Relaxed surfaces of MoAs2Se (P-1)

Miller indices refer to the conventional cell with roughly a = 6.2 Å, b = 6.3 Å, c = 8.3 Å, alpha = 101.0°, beta = 92.8°, gamma = 90.0°. A slab's termination, or an adsorbate's site, needn't be the most stable one. Unless it was free, the lattice is the bulk crystal's, which may come from another functional.

A (001) slab (16 As, 8 Mo and 8 Se atoms), relaxed in r2SCAN+rVV10 with the first 12 atoms held:
32
Lattice="6.2781 0 0 -0.0038 6.4616 0 0 0 29.399" pbc="T T F"
Mo 4.813 0.812 11.9
Mo 4.817 4.028 11.865
Mo 0.81 2.411 12.03
Mo 0.803 5.658 12.065
As 3.195 2.444 13.172
As 3.195 5.623 13.174
Se 0.163 0.814 13.838
Se 0.156 4.023 13.81
As 3.765 2.787 15.561
As 3.774 5.278 15.563
As 1.52 2.789 16.639
As 1.529 5.279 16.641
As 3.671 4.023 7.032
As 4.366 6.171 7.441
As 2.163 0.338 8.313
As 1.657 4.366 8.396
Se 5.45 2.407 10.088
Se 5.475 5.677 10.135
As 2.405 4.06 10.746
As 2.442 0.764 10.754
Se 5.183 0.802 18.325
Se 5.141 4.034 18.351
As 2.103 2.377 19.06
As 2.103 5.69 19.062
Mo 4.489 2.385 20.099
Mo 4.487 5.68 20.1
Mo 0.471 0.802 20.326
Mo 0.42 4.033 20.339
As 2.82 4.032 21.161
As 2.897 0.802 21.537
Se 6.057 2.401 22.099
Se 6.057 5.664 22.1

A (001) slab (16 As, 8 Mo and 8 Se atoms), relaxed in r2SCAN+rVV10:
32
Lattice="6.2781 0 0 -0.0038 6.4616 0 0 0 30.0478" pbc="T T F"
As 2.426 0.314 7.27
As 2.392 4.53 7.267
Se 5.45 2.41 9.008
Se 5.482 5.664 9.047
As 2.422 0.755 9.688
As 2.415 4.09 9.686
Mo 4.812 0.811 10.821
Mo 4.814 4.032 10.785
Mo 0.808 2.411 10.937
Mo 0.793 5.659 10.997
As 3.189 2.442 12.091
As 3.195 5.623 12.105
Se 0.153 4.015 12.73
Se 0.16 0.822 12.759
As 3.752 2.776 14.482
As 3.784 5.27 14.489
As 1.51 2.797 15.558
As 1.541 5.291 15.566
Se 5.138 0.783 17.289
Se 5.141 4.052 17.318
As 2.099 2.444 17.943
As 2.105 5.625 17.957
Mo 4.501 2.408 19.051
Mo 4.486 5.656 19.111
Mo 0.485 0.794 19.227
Mo 0.48 4.035 19.263
As 2.876 0.85 20.36
As 2.879 3.976 20.362
Se 6.09 2.403 21.001
Se 6.122 5.656 21.04
As 2.872 1.291 22.778
As 2.902 3.536 22.781

A (101) slab (24 As, 12 Mo and 12 Se atoms), relaxed in r2SCAN+rVV10:
48
Lattice="6.4616 0 0 -1.615 10.5848 0 0 0 27.4936" pbc="T T F"
Se 2.4 1.782 7.242
Se 5.661 1.8 7.233
As 2.452 5.478 7.472
As 5.609 5.473 7.464
Mo 0.806 3.535 8.039
Mo 4.024 3.482 8.03
As -1.187 9.152 8.29
As 2.788 9.156 8.289
As 2.78 6.934 9.426
As 5.287 6.926 9.421
Mo 2.4 2.109 9.782
Mo 5.66 2.136 9.791
As 0.773 0.095 10.214
As 4.059 0.1 10.219
Se 0.807 3.908 10.481
Se 4.021 3.877 10.465
Se 0.789 8.256 12.207
Se 4.039 8.277 12.218
As 2.434 1.487 12.344
As 5.619 1.484 12.34
Mo -0.809 10.076 12.81
Mo 2.405 10.05 12.795
As 2.78 5.256 13.219
As 5.276 5.252 13.221
As 2.78 2.998 14.273
As 5.276 2.994 14.274
Mo 0.788 8.758 14.684
Mo 4.036 8.785 14.699
As -0.84 6.763 15.15
As 2.437 6.766 15.154
Se -0.81 10.579 15.286
Se 2.402 10.558 15.276
Se 0.788 4.342 17.013
Se 4.035 4.373 17.028
As 0.821 8.155 17.28
As 3.997 8.15 17.275
Mo -0.806 6.141 17.712
Mo 2.396 6.114 17.703
As 2.769 1.324 18.072
As 5.276 1.316 18.068
As 1.167 9.683 19.204
As 3.653 9.679 19.205
Mo 0.788 4.715 19.455
Mo 4.032 4.768 19.463
As 2.447 2.777 20.029
As 5.604 2.772 20.021
Se -0.806 6.468 20.251
Se 2.395 6.45 20.26

A (103) slab (40 As, 20 Mo and 20 Se atoms), relaxed in r2SCAN+rVV10 with the first 44 atoms held:
80
Lattice="6.4616 0 0 -1.6075 20.8699 0 0 0 28.9867" pbc="T T F"
As 2.785 1.245 11.639
As 5.275 1.237 11.645
As 2.788 3.733 11.738
As 5.278 3.725 11.744
As 2.446 9.913 11.673
As 5.625 9.912 11.675
As 0.83 15.928 11.707
As 4.01 15.927 11.709
Mo 0.796 11.901 12.202
Mo 4.042 11.92 12.232
Se 0.792 6.863 12.266
Se 4.044 6.87 12.294
Mo 2.41 8.156 13.639
Se -0.801 13.212 13.604
Se 2.408 13.206 13.576
Mo 5.656 8.175 13.669
As 3.664 16.343 14.133
As 1.174 16.351 14.127
As 2.443 4.149 14.161
As 5.622 4.148 14.163
As 0.827 10.164 14.196
As 4.006 10.163 14.197
As 1.177 18.839 14.226
As 3.667 18.83 14.232
Mo 0.792 6.137 14.69
Mo 4.039 6.156 14.72
Se 0.788 1.099 14.755
Se 4.04 1.106 14.782
Mo 2.406 2.392 16.127
Se 2.404 7.442 16.065
Se 5.657 7.449 16.092
Mo 5.652 2.411 16.157
As 1.17 10.587 16.615
As 3.661 10.579 16.621
As 0.831 19.255 16.65
As 0.823 4.4 16.684
As 4.002 4.399 16.686
As 1.173 13.075 16.714
As 3.663 13.066 16.72
As 4.011 19.254 16.651
Mo 0.789 0.373 17.178
Mo 4.035 0.392 17.208
Se -0.823 16.205 17.243
Se 2.429 16.212 17.271
Se 0.797 18.576 7.374
Se 4.058 18.576 7.374
Mo 2.427 19.696 8.849
Mo -0.804 19.739 8.877
As 2.462 0.885 9.23
As 5.609 0.885 9.235
As -0.806 15.738 9.204
As 2.429 15.743 9.231
Se 0.793 12.642 9.765
Se 4.047 12.631 9.778
Mo 0.796 17.728 9.83
Mo 4.058 17.728 9.831
Mo 2.42 13.905 11.146
Mo -0.811 13.928 11.17
Se -0.803 19.007 11.248
Se 2.427 18.98 11.222
Se 2.385 1.682 18.535
Se 5.656 1.675 18.59
Mo 0.792 17.48 18.636
Mo 4.05 17.503 18.665
As 1.269 5.096 19.039
As 1.895 7.47 18.994
As 3.706 4.607 19.147
As 0.853 13.457 19.141
As 3.991 13.454 19.143
As -0.762 19.508 19.18
As 2.403 19.479 19.185
As 4.042 6.988 19.646
Mo -0.813 15.433 19.57
Mo 2.428 15.493 19.612
Se 0.786 16.623 21.077
Se 4.062 16.642 21.076
As 1.918 1.71 21.439
As -0.311 20.209 21.525
As 2.126 19.71 21.631
As 4.078 1.234 22.059
